Relaxed surfaces of CrLiV4O12 (C2/c)

Miller indices refer to the conventional cell with roughly a = 13.2 Å, b = 7.0 Å, c = 9.2 Å, beta = 113.0°. A slab's termination, or an adsorbate's site, needn't be the most stable one. Unless it was free, the lattice is the bulk crystal's, which may come from another functional.

A (20-1) slab with OH added as an adsorbate (Cr4HLi4O49V16, net moment 11 μB), relaxed in r2SCAN+U with the first 21 atoms held:
74
Lattice="7.0297 0 0 3.5148 8.9601 0 0 0 26.1145" pbc="T T F"
O 2.573 5.382 6.19
O 6.29 5.403 6.219
O 4.399 3.652 6.254
O 7.961 3.257 6.541
O 9.296 8.018 6.663
O 6.544 8.048 6.768
V 2.634 3.45 6.947
V 6.001 3.455 6.91
O 5.9 1.681 6.969
Cr 4.439 0.456 7.144
O 2.997 1.755 7.127
Li 0.861 1.185 7.259
V 2.601 6.548 7.371
V 6.228 6.542 7.415
O 4.418 6.522 7.889
O 7.933 6.21 8.078
O 5.948 3.928 8.455
O 2.696 4.102 8.483
O 4.413 0.124 8.982
O 0.876 0.182 8.983
O 9.688 6.961 9.357
O 6.158 6.699 9.501
V 4.374 6.664 9.942
V 7.978 6.624 10.033
O 1.204 2.547 10.068
O 4.092 2.47 10.151
V 0.918 0.936 10.426
Li 5.739 3.714 10.37
Cr 2.65 3.791 10.397
V 4.314 0.847 10.527
O 4.153 5.119 10.525
O 8.28 5.144 10.73
O 6.154 0.94 10.999
O 2.601 0.599 11.057
O 4.328 7.69 11.31
O 7.983 7.745 11.255
O 2.767 3.367 12.316
O 6.024 3.409 12.273
O 4.381 1.151 12.613
O 0.87 1.532 12.623
O 5.851 5.976 12.923
V 6.204 1.2 12.984
O 2.842 5.975 13.138
V 2.624 1.192 13.194
Cr 4.404 7.259 13.274
O 9.918 8.58 13.488
V 6.108 4.454 13.563
O 5.818 8.558 13.603
V 2.648 4.406 13.689
Li 8.347 7.288 13.88
O 7.924 4.331 13.959
O 4.422 4.238 14.27
O 5.96 2.138 14.506
O 2.723 1.994 14.622
O 4.358 6.825 15.145
O 6.311 5.015 15.608
O 2.601 4.627 15.755
O 0.141 0.359 15.929
O 8.206 7.163 15.954
Cr 6.082 1.861 16.238
V 4.495 4.847 16.206
V 7.892 4.546 16.375
Li 2.833 1.299 16.469
V 4.339 7.884 16.564
O 7.52 2.821 16.69
O 4.866 3.337 16.831
O 4.777 0.824 16.949
O 5.828 8.423 16.981
O 4.518 5.947 17.443
V 8.38 8.017 17.36
O 7.933 5.109 17.842
O 10.001 7.882 17.871
H 6.757 7.01 18.8
O 7.502 7.625 18.825

A (20-1) slab with O added as an adsorbate (Cr4Li4O49V16, net moment 10 μB), relaxed in r2SCAN+U with the first 21 atoms held:
73
Lattice="7.0297 0 0 3.5148 8.9601 0 0 0 26.1145" pbc="T T F"
O 2.573 5.382 6.19
O 6.29 5.403 6.219
O 4.399 3.652 6.254
O 7.961 3.257 6.541
O 9.296 8.018 6.663
O 6.544 8.048 6.768
V 2.634 3.45 6.947
V 6.001 3.455 6.91
O 5.9 1.681 6.969
Cr 4.439 0.456 7.144
O 2.997 1.755 7.127
Li 0.861 1.185 7.259
V 2.601 6.548 7.371
V 6.228 6.542 7.415
O 4.418 6.522 7.889
O 7.933 6.21 8.078
O 5.948 3.928 8.455
O 2.696 4.102 8.483
O 4.413 0.124 8.982
O 0.876 0.182 8.983
O 9.688 6.961 9.357
O 6.165 6.701 9.498
V 4.379 6.658 9.932
V 7.98 6.624 10.022
O 1.193 2.558 10.053
O 4.107 2.494 10.161
V 0.916 0.942 10.431
Li 5.82 3.627 10.386
Cr 2.646 3.784 10.386
V 4.345 0.865 10.524
O 4.153 5.122 10.522
O 8.261 5.143 10.713
O 2.624 0.611 11.043
O 6.148 0.947 10.966
O 4.336 7.692 11.295
O 7.987 7.734 11.272
O 6.082 3.342 12.339
O 2.688 3.375 12.313
O 4.39 1.163 12.649
O 0.884 1.489 12.562
O 5.796 5.931 12.909
V 6.197 1.242 13.084
O 2.869 5.939 13.082
V 2.592 1.166 13.174
Cr 4.367 7.281 13.23
Li 8.202 7.441 13.263
O 9.933 8.574 13.461
V 6.086 4.446 13.594
O 5.817 8.518 13.575
V 2.661 4.404 13.68
O 7.907 4.371 14.128
O 4.381 4.106 14.249
O 2.63 1.956 14.608
O 6.155 2.007 14.618
O 4.259 6.925 15.119
O 7.943 7.146 15.197
O 6.145 4.853 15.536
O 2.626 4.554 15.734
V 7.856 4.544 16.193
Li 2.565 0.978 16.312
V 4.455 4.509 16.251
O 0.575 0.381 16.417
O 4.717 0.431 16.499
Cr 6.136 1.654 16.456
V 4.247 7.619 16.646
O 7.551 3.037 16.829
V 7.823 7.594 16.76
O 4.791 3.024 16.941
O 6.099 7.835 17.079
O 9.733 7.378 17.307
O 4.531 5.649 17.432
O 7.8 5.7 17.405
O 8.279 8.654 18.516

A (20-1) slab with O added as an adsorbate (Cr4Li4O49V16, net moment 14 μB), relaxed in r2SCAN+U with the first 21 atoms held:
73
Lattice="7.0297 0 0 3.5148 8.9601 0 0 0 26.1145" pbc="T T F"
O 2.573 5.382 6.19
O 6.29 5.403 6.219
O 4.399 3.652 6.254
O 7.961 3.257 6.541
O 9.296 8.018 6.663
O 6.544 8.048 6.768
V 2.634 3.45 6.947
V 6.001 3.455 6.91
O 5.9 1.681 6.969
Cr 4.439 0.456 7.144
O 2.997 1.755 7.127
Li 0.861 1.185 7.259
V 2.601 6.548 7.371
V 6.228 6.542 7.415
O 4.418 6.522 7.889
O 7.933 6.21 8.078
O 5.948 3.928 8.455
O 2.696 4.102 8.483
O 4.413 0.124 8.982
O 0.876 0.182 8.983
O 9.688 6.961 9.357
O 6.165 6.701 9.499
V 4.379 6.658 9.931
V 7.98 6.624 10.024
O 1.193 2.558 10.055
O 4.108 2.493 10.157
V 0.916 0.942 10.43
Li 5.819 3.631 10.384
Cr 2.647 3.784 10.387
V 4.342 0.865 10.523
O 4.153 5.122 10.521
O 8.264 5.142 10.714
O 2.623 0.609 11.039
O 6.148 0.945 10.968
O 4.335 7.695 11.294
O 7.987 7.729 11.277
O 6.069 3.345 12.332
O 2.698 3.375 12.314
O 4.387 1.165 12.642
O 0.886 1.491 12.566
O 5.798 5.936 12.902
V 6.194 1.237 13.075
O 2.88 5.95 13.086
V 2.595 1.171 13.176
Cr 4.377 7.287 13.224
Li 8.186 7.418 13.283
O 9.934 8.574 13.464
V 6.087 4.449 13.585
O 5.835 8.515 13.564
V 2.653 4.414 13.677
O 7.902 4.38 14.089
O 4.378 4.116 14.252
O 2.63 1.947 14.617
O 6.13 2.009 14.605
O 4.312 6.96 15.131
O 8.028 7.082 15.248
O 6.138 4.866 15.534
O 2.623 4.563 15.719
V 4.447 4.53 16.238
V 7.848 4.549 16.201
Li 2.531 0.989 16.341
O 0.52 0.369 16.439
Cr 6.133 1.692 16.439
O 4.669 0.442 16.609
V 4.359 7.632 16.659
O 7.547 3.006 16.797
V 7.957 7.689 16.765
O 4.786 3.055 16.944
O 6.071 7.85 17.079
O 7.784 5.612 17.44
O 4.48 5.686 17.421
O 9.69 7.412 17.358
O 8.238 7.651 18.872

A (20-1) slab with O added as an adsorbate (Cr4Li4O49V16, net moment 12 μB), relaxed in r2SCAN+U with the first 21 atoms held:
73
Lattice="7.0297 0 0 3.5148 8.9601 0 0 0 26.1145" pbc="T T F"
O 2.573 5.382 6.19
O 6.29 5.403 6.219
O 4.399 3.652 6.254
O 7.961 3.257 6.541
O 9.296 8.018 6.663
O 6.544 8.048 6.768
V 2.634 3.45 6.947
V 6.001 3.455 6.91
O 5.9 1.681 6.969
Cr 4.439 0.456 7.144
O 2.997 1.755 7.127
Li 0.861 1.185 7.259
V 2.601 6.548 7.371
V 6.228 6.542 7.415
O 4.418 6.522 7.889
O 7.933 6.21 8.078
O 5.948 3.928 8.455
O 2.696 4.102 8.483
O 4.413 0.124 8.982
O 0.876 0.182 8.983
O 9.688 6.961 9.357
O 6.164 6.706 9.504
V 4.379 6.662 9.934
O 1.19 2.57 10.034
V 7.981 6.63 10.031
O 4.103 2.493 10.145
V 0.911 0.963 10.424
Li 5.772 3.674 10.383
Cr 2.648 3.794 10.379
V 4.35 0.871 10.518
O 4.158 5.121 10.515
O 8.268 5.148 10.717
O 6.138 0.944 10.954
O 2.619 0.62 11.05
O 4.329 7.672 11.314
O 7.988 7.727 11.29
O 2.711 3.388 12.285
O 6.017 3.357 12.319
O 0.869 1.474 12.506
O 4.387 1.166 12.645
O 5.769 5.897 12.991
V 2.588 1.16 13.126
V 6.194 1.246 13.077
O 2.881 5.91 13.173
Cr 4.364 7.264 13.237
Li 8.261 7.353 13.37
O 9.937 8.577 13.503
V 6.075 4.386 13.63
O 5.809 8.53 13.579
V 2.607 4.343 13.704
O 7.873 4.358 14.051
O 4.362 4.081 14.339
O 2.518 2.077 14.496
O 6.203 2.087 14.559
O 4.385 6.895 15.141
O 8.083 6.866 15.398
O 4.49 0.454 15.742
O 6.128 4.811 15.664
O 2.576 4.459 15.777
Li 1.933 1.585 16.223
O 0.486 0.245 16.28
V 4.402 4.482 16.266
Cr 6.025 1.494 16.422
V 7.819 4.443 16.354
V 4.441 7.57 16.649
V 7.892 7.968 16.597
O 7.526 2.807 16.809
O 4.707 3.006 16.97
O 6.137 7.847 17.11
O 4.273 5.778 17.407
O 9.561 7.714 17.55
O 7.842 5.302 17.688
O 5.567 0.082 17.937

A (20-1) slab with O added as an adsorbate (Cr4Li4O49V16, net moment 10 μB), relaxed in r2SCAN+U with the first 21 atoms held:
73
Lattice="7.0297 0 0 3.5148 8.9601 0 0 0 26.1145" pbc="T T F"
O 2.573 5.382 6.19
O 6.29 5.403 6.219
O 4.399 3.652 6.254
O 7.961 3.257 6.541
O 9.296 8.018 6.663
O 6.544 8.048 6.768
V 2.634 3.45 6.947
V 6.001 3.455 6.91
O 5.9 1.681 6.969
Cr 4.439 0.456 7.144
O 2.997 1.755 7.127
Li 0.861 1.185 7.259
V 2.601 6.548 7.371
V 6.228 6.542 7.415
O 4.418 6.522 7.889
O 7.933 6.21 8.078
O 5.948 3.928 8.455
O 2.696 4.102 8.483
O 4.413 0.124 8.982
O 0.876 0.182 8.983
O 9.688 6.961 9.357
O 6.165 6.703 9.503
V 4.379 6.669 9.944
V 7.981 6.62 10.022
O 4.104 2.488 10.139
O 1.203 2.559 10.051
V 0.918 0.95 10.424
Li 5.77 3.702 10.39
Cr 2.656 3.791 10.396
V 4.323 0.868 10.518
O 4.156 5.126 10.524
O 8.271 5.144 10.717
O 2.613 0.605 11.037
O 6.148 0.946 10.98
O 4.331 7.687 11.314
O 7.991 7.73 11.273
O 2.766 3.371 12.307
O 6.021 3.405 12.309
O 4.383 1.158 12.609
O 0.87 1.513 12.561
O 5.842 5.983 12.949
V 6.195 1.212 13.001
O 2.874 5.965 13.137
V 2.608 1.207 13.168
Li 8.262 7.266 13.204
Cr 4.398 7.275 13.284
O 9.913 8.581 13.488
V 6.105 4.461 13.601
O 5.817 8.573 13.586
V 2.64 4.397 13.698
O 7.926 4.386 13.93
O 4.411 4.196 14.296
O 6.049 2.097 14.518
O 2.638 2.038 14.58
O 4.36 6.904 15.163
O 6.246 4.921 15.612
O 2.626 4.556 15.775
O 8.058 6.715 15.997
O 0.374 0.382 16.163
V 4.529 4.684 16.241
Cr 6.156 1.807 16.268
Li 2.056 1.431 16.362
V 7.957 4.747 16.429
O 7.526 2.881 16.613
O 4.828 0.637 16.719
V 4.412 7.739 16.664
O 4.869 3.198 16.911
O 5.963 8.189 17.087
V 8.242 7.891 17.242
O 4.496 5.848 17.441
O 9.856 7.726 17.752
O 8.048 4.986 17.971
O 7.431 7.632 18.754

A (20-1) slab with O added as an adsorbate (Cr4Li4O49V16, net moment 12 μB), relaxed in r2SCAN+U with the first 21 atoms held:
73
Lattice="7.0297 0 0 3.5148 8.9601 0 0 0 26.1145" pbc="T T F"
O 2.573 5.382 6.19
O 6.29 5.403 6.219
O 4.399 3.652 6.254
O 7.961 3.257 6.541
O 9.296 8.018 6.663
O 6.544 8.048 6.768
V 2.634 3.45 6.947
V 6.001 3.455 6.91
O 5.9 1.681 6.969
Cr 4.439 0.456 7.144
O 2.997 1.755 7.127
Li 0.861 1.185 7.259
V 2.601 6.548 7.371
V 6.228 6.542 7.415
O 4.418 6.522 7.889
O 7.933 6.21 8.078
O 5.948 3.928 8.455
O 2.696 4.102 8.483
O 4.413 0.124 8.982
O 0.876 0.182 8.983
O 9.688 6.961 9.357
O 6.165 6.704 9.503
V 4.378 6.669 9.945
O 1.203 2.559 10.049
V 7.981 6.621 10.022
O 4.104 2.488 10.138
V 0.918 0.951 10.424
Li 5.767 3.707 10.391
Cr 2.656 3.792 10.394
V 4.325 0.868 10.518
O 4.156 5.126 10.523
O 8.27 5.144 10.717
O 2.614 0.606 11.038
O 6.148 0.943 10.98
O 4.331 7.685 11.316
O 7.991 7.729 11.275
O 2.762 3.372 12.302
O 6.021 3.402 12.309
O 4.384 1.159 12.612
O 0.87 1.508 12.556
V 6.195 1.21 13.002
O 5.838 5.98 12.953
O 2.875 5.962 13.141
V 2.607 1.204 13.164
Li 8.257 7.257 13.214
Cr 4.396 7.274 13.287
O 9.913 8.581 13.492
V 6.102 4.457 13.602
O 5.819 8.571 13.588
V 2.639 4.391 13.696
O 7.923 4.389 13.931
O 4.407 4.189 14.293
O 6.065 2.097 14.52
O 2.632 2.047 14.569
O 4.354 6.913 15.169
O 6.235 4.918 15.61
O 2.623 4.546 15.777
O 8.048 6.713 15.969
O 0.418 0.394 16.199
V 4.523 4.665 16.245
Cr 6.171 1.809 16.272
Li 2.034 1.527 16.355
V 7.952 4.778 16.418
O 7.527 2.893 16.615
O 4.846 0.613 16.696
V 4.418 7.734 16.674
O 4.865 3.175 16.911
O 5.982 8.106 17.112
V 8.237 7.887 17.229
O 4.485 5.819 17.446
O 9.844 7.691 17.739
O 8.032 5.014 17.961
O 7.463 7.688 18.784

A (20-1) slab with O2H added as an adsorbate (Cr4HLi4O50V16, net moment 11 μB), relaxed in r2SCAN+U with the first 21 atoms held:
75
Lattice="7.0297 0 0 3.5148 8.9601 0 0 0 26.1145" pbc="T T F"
O 2.573 5.382 6.19
O 6.29 5.403 6.219
O 4.399 3.652 6.254
O 7.961 3.257 6.541
O 9.296 8.018 6.663
O 6.544 8.048 6.768
V 2.634 3.45 6.947
V 6.001 3.455 6.91
O 5.9 1.681 6.969
Cr 4.439 0.456 7.144
O 2.997 1.755 7.127
Li 0.861 1.185 7.259
V 2.601 6.548 7.371
V 6.228 6.542 7.415
O 4.418 6.522 7.889
O 7.933 6.21 8.078
O 5.948 3.928 8.455
O 2.696 4.102 8.483
O 4.413 0.124 8.982
O 0.876 0.182 8.983
O 9.688 6.961 9.357
O 6.165 6.7 9.498
V 4.378 6.657 9.93
V 7.979 6.623 10.023
O 1.194 2.557 10.056
O 4.109 2.494 10.159
V 0.915 0.941 10.43
Li 5.81 3.636 10.386
Cr 2.647 3.784 10.387
V 4.342 0.865 10.524
O 4.152 5.122 10.524
O 8.263 5.141 10.715
O 2.625 0.61 11.038
O 6.15 0.945 10.968
O 4.337 7.697 11.289
O 7.988 7.73 11.274
O 6.074 3.34 12.335
O 2.693 3.374 12.317
O 4.391 1.163 12.64
O 0.889 1.491 12.57
O 5.799 5.928 12.895
V 6.198 1.237 13.076
O 2.873 5.946 13.082
V 2.598 1.164 13.176
Cr 4.379 7.281 13.22
Li 8.225 7.42 13.273
O 9.941 8.572 13.458
V 6.084 4.445 13.587
O 5.836 8.509 13.563
V 2.652 4.41 13.679
O 7.898 4.374 14.107
O 4.376 4.114 14.251
O 2.642 1.933 14.619
O 6.125 2.005 14.609
O 4.32 6.938 15.113
O 8.101 7.119 15.238
O 6.136 4.868 15.537
O 2.615 4.55 15.723
V 4.438 4.529 16.237
V 7.837 4.542 16.202
Li 2.644 0.901 16.314
O 0.519 0.364 16.427
Cr 6.114 1.667 16.44
V 4.388 7.63 16.635
O 4.663 0.435 16.656
O 7.523 3.021 16.826
V 8.071 7.63 16.781
O 4.776 3.057 16.946
O 6.072 7.823 17.043
O 7.784 5.638 17.437
O 4.467 5.684 17.424
O 9.702 7.425 17.373
O 7.636 7.926 19.154
O 8.716 7.913 19.92
H 8.365 8.026 20.823

A (20-1) slab with O2H added as an adsorbate (Cr4HLi4O50V16, net moment 11 μB), relaxed in r2SCAN+U with the first 21 atoms held:
75
Lattice="7.0297 0 0 3.5148 8.9601 0 0 0 26.1145" pbc="T T F"
O 2.573 5.382 6.19
O 6.29 5.403 6.219
O 4.399 3.652 6.254
O 7.961 3.257 6.541
O 9.296 8.018 6.663
O 6.544 8.048 6.768
V 2.634 3.45 6.947
V 6.001 3.455 6.91
O 5.9 1.681 6.969
Cr 4.439 0.456 7.144
O 2.997 1.755 7.127
Li 0.861 1.185 7.259
V 2.601 6.548 7.371
V 6.228 6.542 7.415
O 4.418 6.522 7.889
O 7.933 6.21 8.078
O 5.948 3.928 8.455
O 2.696 4.102 8.483
O 4.413 0.124 8.982
O 0.876 0.182 8.983
O 9.688 6.961 9.357
O 6.165 6.701 9.498
V 4.379 6.658 9.93
V 7.98 6.624 10.023
O 1.194 2.558 10.056
O 4.107 2.494 10.16
V 0.915 0.941 10.43
Li 5.814 3.63 10.386
Cr 2.646 3.784 10.387
V 4.342 0.865 10.524
O 4.152 5.123 10.522
O 8.263 5.142 10.714
O 2.623 0.609 11.039
O 6.149 0.947 10.967
O 4.336 7.695 11.292
O 7.989 7.731 11.274
O 6.07 3.341 12.338
O 2.69 3.377 12.317
O 4.389 1.162 12.641
O 0.887 1.491 12.569
O 5.796 5.928 12.9
V 6.196 1.239 13.078
O 2.87 5.946 13.087
V 2.595 1.165 13.174
Cr 4.376 7.283 13.223
Li 8.217 7.425 13.275
O 9.939 8.573 13.46
V 6.08 4.445 13.591
O 5.834 8.51 13.566
V 2.648 4.411 13.682
O 7.894 4.375 14.11
O 4.372 4.114 14.255
O 2.638 1.939 14.615
O 6.125 2.005 14.611
O 4.315 6.939 15.117
O 8.097 7.114 15.242
O 6.131 4.865 15.541
O 2.612 4.549 15.728
V 4.433 4.526 16.242
V 7.834 4.542 16.208
Li 2.633 0.894 16.291
O 0.515 0.363 16.428
Cr 6.11 1.666 16.444
O 4.658 0.43 16.645
V 4.38 7.629 16.64
O 7.519 3.021 16.832
V 8.069 7.632 16.782
O 4.768 3.053 16.951
O 6.067 7.825 17.05
O 7.782 5.64 17.439
O 4.465 5.681 17.427
O 9.703 7.427 17.384
O 7.67 7.896 19.142
O 8.385 8.902 19.632
H 8.133 8.934 20.574

A (20-1) slab with O2H added as an adsorbate (Cr4HLi4O50V16, net moment 11 μB), relaxed in r2SCAN+U with the first 21 atoms held:
75
Lattice="7.0297 0 0 3.5148 8.9601 0 0 0 26.1145" pbc="T T F"
O 2.573 5.382 6.19
O 6.29 5.403 6.219
O 4.399 3.652 6.254
O 7.961 3.257 6.541
O 9.296 8.018 6.663
O 6.544 8.048 6.768
V 2.634 3.45 6.947
V 6.001 3.455 6.91
O 5.9 1.681 6.969
Cr 4.439 0.456 7.144
O 2.997 1.755 7.127
Li 0.861 1.185 7.259
V 2.601 6.548 7.371
V 6.228 6.542 7.415
O 4.418 6.522 7.889
O 7.933 6.21 8.078
O 5.948 3.928 8.455
O 2.696 4.102 8.483
O 4.413 0.124 8.982
O 0.876 0.182 8.983
O 9.688 6.961 9.357
O 6.165 6.701 9.499
V 4.379 6.659 9.93
V 7.981 6.625 10.026
O 1.195 2.556 10.057
O 4.107 2.493 10.158
V 0.915 0.94 10.43
Li 5.809 3.641 10.381
Cr 2.647 3.785 10.386
V 4.34 0.865 10.524
O 4.153 5.123 10.522
O 8.264 5.141 10.713
O 2.624 0.607 11.038
O 6.149 0.945 10.972
O 4.336 7.696 11.292
O 7.987 7.728 11.279
O 2.694 3.376 12.314
O 6.075 3.35 12.323
O 4.388 1.163 12.638
O 0.889 1.485 12.57
O 5.802 5.934 12.897
V 6.196 1.233 13.072
O 2.875 5.946 13.078
V 2.598 1.164 13.177
Cr 4.376 7.283 13.226
Li 8.156 7.442 13.322
O 9.932 8.573 13.47
V 6.085 4.447 13.581
O 5.844 8.506 13.569
V 2.655 4.414 13.674
O 7.9 4.375 14.1
O 4.379 4.122 14.249
O 2.643 1.939 14.615
O 6.121 2.023 14.594
O 4.306 6.93 15.114
O 8.089 7.067 15.298
O 6.145 4.895 15.535
O 2.615 4.57 15.725
V 4.445 4.556 16.235
V 7.845 4.571 16.189
Li 2.628 0.908 16.313
O 0.511 0.383 16.389
Cr 6.115 1.688 16.426
O 4.67 0.449 16.63
V 4.381 7.656 16.627
O 7.54 3.042 16.768
V 8.084 7.667 16.823
O 4.791 3.081 16.934
O 6.054 7.856 17.022
O 4.479 5.701 17.427
O 9.718 7.455 17.403
O 7.781 5.625 17.488
H 7.485 6.034 18.981
O 7.683 7.852 19.056
O 7.424 6.741 19.706

A (20-1) slab with OH added as an adsorbate (Cr4HLi4O49V16, net moment 11 μB), relaxed in r2SCAN+U with the first 21 atoms held:
74
Lattice="7.0297 0 0 3.5148 8.9601 0 0 0 26.1145" pbc="T T F"
O 2.573 5.382 6.19
O 6.29 5.403 6.219
O 4.399 3.652 6.254
O 7.961 3.257 6.541
O 9.296 8.018 6.663
O 6.544 8.048 6.768
V 2.634 3.45 6.947
V 6.001 3.455 6.91
O 5.9 1.681 6.969
Cr 4.439 0.456 7.144
O 2.997 1.755 7.127
Li 0.861 1.185 7.259
V 2.601 6.548 7.371
V 6.228 6.542 7.415
O 4.418 6.522 7.889
O 7.933 6.21 8.078
O 5.948 3.928 8.455
O 2.696 4.102 8.483
O 4.413 0.124 8.982
O 0.876 0.182 8.983
O 9.688 6.961 9.357
O 6.169 6.691 9.494
V 4.381 6.649 9.928
V 7.982 6.617 10.018
O 1.163 2.562 10.076
O 4.124 2.49 10.174
V 0.917 0.925 10.439
Li 6.008 3.444 10.37
Cr 2.653 3.773 10.385
V 4.365 0.858 10.526
O 4.131 5.127 10.523
O 8.268 5.14 10.718
O 6.151 0.949 10.948
O 2.623 0.634 11.054
O 4.34 7.702 11.287
O 7.975 7.744 11.257
O 2.692 3.358 12.314
O 6.066 3.285 12.375
O 0.876 1.485 12.604
O 4.396 1.134 12.687
O 5.779 5.903 12.869
O 2.904 5.918 13.075
V 2.578 1.167 13.181
V 6.187 1.257 13.18
Cr 4.37 7.287 13.208
Li 8.034 7.692 13.227
O 9.948 8.565 13.473
V 6.069 4.44 13.587
O 5.861 8.489 13.558
V 2.652 4.4 13.669
O 7.885 4.36 14.108
O 4.369 4.075 14.26
O 2.615 1.934 14.626
O 6.136 1.935 14.718
O 4.352 6.924 15.111
O 8.11 7.077 15.115
O 6.107 4.848 15.519
O 2.613 4.562 15.711
V 7.828 4.508 16.144
V 4.418 4.518 16.231
Li 2.635 0.918 16.304
O 0.482 0.293 16.445
O 4.639 0.441 16.507
V 4.415 7.585 16.638
Cr 6.034 1.531 16.702
V 8.042 7.501 16.665
O 7.542 3.014 16.75
O 4.723 3.066 16.976
O 6.122 7.834 17.016
O 9.62 7.421 17.32
O 4.442 5.717 17.407
O 7.733 5.678 17.358
O 6.271 1.441 18.453
H 5.706 2.085 18.908

A (20-1) slab with OH added as an adsorbate (Cr4HLi4O49V16, net moment 11 μB), relaxed in r2SCAN+U with the first 21 atoms held:
74
Lattice="7.0297 0 0 3.5148 8.9601 0 0 0 26.1145" pbc="T T F"
O 2.573 5.382 6.19
O 6.29 5.403 6.219
O 4.399 3.652 6.254
O 7.961 3.257 6.541
O 9.296 8.018 6.663
O 6.544 8.048 6.768
V 2.634 3.45 6.947
V 6.001 3.455 6.91
O 5.9 1.681 6.969
Cr 4.439 0.456 7.144
O 2.997 1.755 7.127
Li 0.861 1.185 7.259
V 2.601 6.548 7.371
V 6.228 6.542 7.415
O 4.418 6.522 7.889
O 7.933 6.21 8.078
O 5.948 3.928 8.455
O 2.696 4.102 8.483
O 4.413 0.124 8.982
O 0.876 0.182 8.983
O 9.688 6.961 9.357
O 6.168 6.697 9.493
V 4.379 6.652 9.928
V 7.979 6.616 10.018
O 1.164 2.562 10.083
O 4.122 2.49 10.164
V 0.917 0.919 10.441
Li 6.103 3.396 10.36
Cr 2.656 3.771 10.383
V 4.362 0.862 10.525
O 4.129 5.136 10.528
O 8.263 5.135 10.711
O 6.156 0.954 10.945
O 2.628 0.631 11.057
O 4.342 7.712 11.283
O 7.981 7.74 11.258
O 2.697 3.361 12.311
O 6.084 3.294 12.372
O 0.886 1.486 12.61
O 4.406 1.139 12.685
O 5.79 5.915 12.859
O 2.912 5.929 13.06
V 2.591 1.168 13.186
V 6.196 1.26 13.183
Cr 4.379 7.294 13.206
Li 8.073 7.669 13.221
O 9.955 8.567 13.474
V 6.079 4.452 13.578
O 5.866 8.494 13.561
V 2.664 4.413 13.658
O 7.898 4.375 14.1
O 4.378 4.089 14.247
O 2.631 1.936 14.63
O 6.14 1.935 14.721
O 4.364 6.929 15.11
O 8.116 7.095 15.119
O 6.121 4.863 15.508
O 2.625 4.579 15.701
V 7.84 4.521 16.134
V 4.429 4.538 16.217
Li 2.631 0.944 16.329
O 0.475 0.294 16.454
O 4.643 0.447 16.54
V 4.422 7.594 16.638
Cr 6.029 1.545 16.704
O 7.561 3.024 16.73
V 8.048 7.508 16.671
O 4.734 3.082 16.954
O 6.124 7.842 17.024
O 9.624 7.42 17.323
O 4.453 5.724 17.406
O 7.737 5.679 17.36
O 6.29 1.506 18.452
H 5.768 2.195 18.889

A (20-1) slab with OH added as an adsorbate (Cr4HLi4O49V16, net moment 11 μB), relaxed in r2SCAN+U with the first 21 atoms held:
74
Lattice="7.0297 0 0 3.5148 8.9601 0 0 0 26.1145" pbc="T T F"
O 2.573 5.382 6.19
O 6.29 5.403 6.219
O 4.399 3.652 6.254
O 7.961 3.257 6.541
O 9.296 8.018 6.663
O 6.544 8.048 6.768
V 2.634 3.45 6.947
V 6.001 3.455 6.91
O 5.9 1.681 6.969
Cr 4.439 0.456 7.144
O 2.997 1.755 7.127
Li 0.861 1.185 7.259
V 2.601 6.548 7.371
V 6.228 6.542 7.415
O 4.418 6.522 7.889
O 7.933 6.21 8.078
O 5.948 3.928 8.455
O 2.696 4.102 8.483
O 4.413 0.124 8.982
O 0.876 0.182 8.983
O 9.688 6.961 9.357
O 6.168 6.697 9.493
V 4.379 6.652 9.928
V 7.979 6.618 10.016
O 1.167 2.562 10.077
O 4.121 2.491 10.164
V 0.917 0.922 10.44
Li 6.087 3.408 10.36
Cr 2.654 3.774 10.381
V 4.361 0.864 10.527
O 4.128 5.134 10.526
O 8.263 5.136 10.71
O 6.157 0.953 10.942
O 2.627 0.628 11.059
O 4.342 7.706 11.286
O 7.986 7.737 11.26
O 2.692 3.371 12.308
O 6.079 3.296 12.369
O 0.882 1.486 12.606
O 4.406 1.152 12.673
O 5.791 5.912 12.862
O 2.886 5.938 13.069
V 2.59 1.156 13.183
V 6.192 1.256 13.176
Cr 4.379 7.289 13.209
Li 8.238 7.501 13.198
O 9.955 8.56 13.47
V 6.074 4.447 13.579
O 5.845 8.496 13.575
V 2.655 4.408 13.66
O 7.893 4.367 14.102
O 4.369 4.093 14.245
O 2.632 1.94 14.62
O 6.134 1.929 14.716
O 4.354 6.917 15.113
O 8.116 7.078 15.124
O 6.116 4.855 15.511
O 2.618 4.572 15.705
V 7.834 4.515 16.138
V 4.423 4.531 16.219
Li 2.623 0.931 16.311
O 0.471 0.288 16.444
O 4.634 0.441 16.535
V 4.417 7.588 16.638
Cr 6.023 1.535 16.697
O 7.556 3.017 16.73
V 8.044 7.499 16.675
O 4.727 3.072 16.95
O 6.119 7.836 17.023
O 9.621 7.418 17.326
O 4.448 5.715 17.409
O 7.732 5.672 17.366
O 6.287 1.497 18.445
H 5.79 2.209 18.873
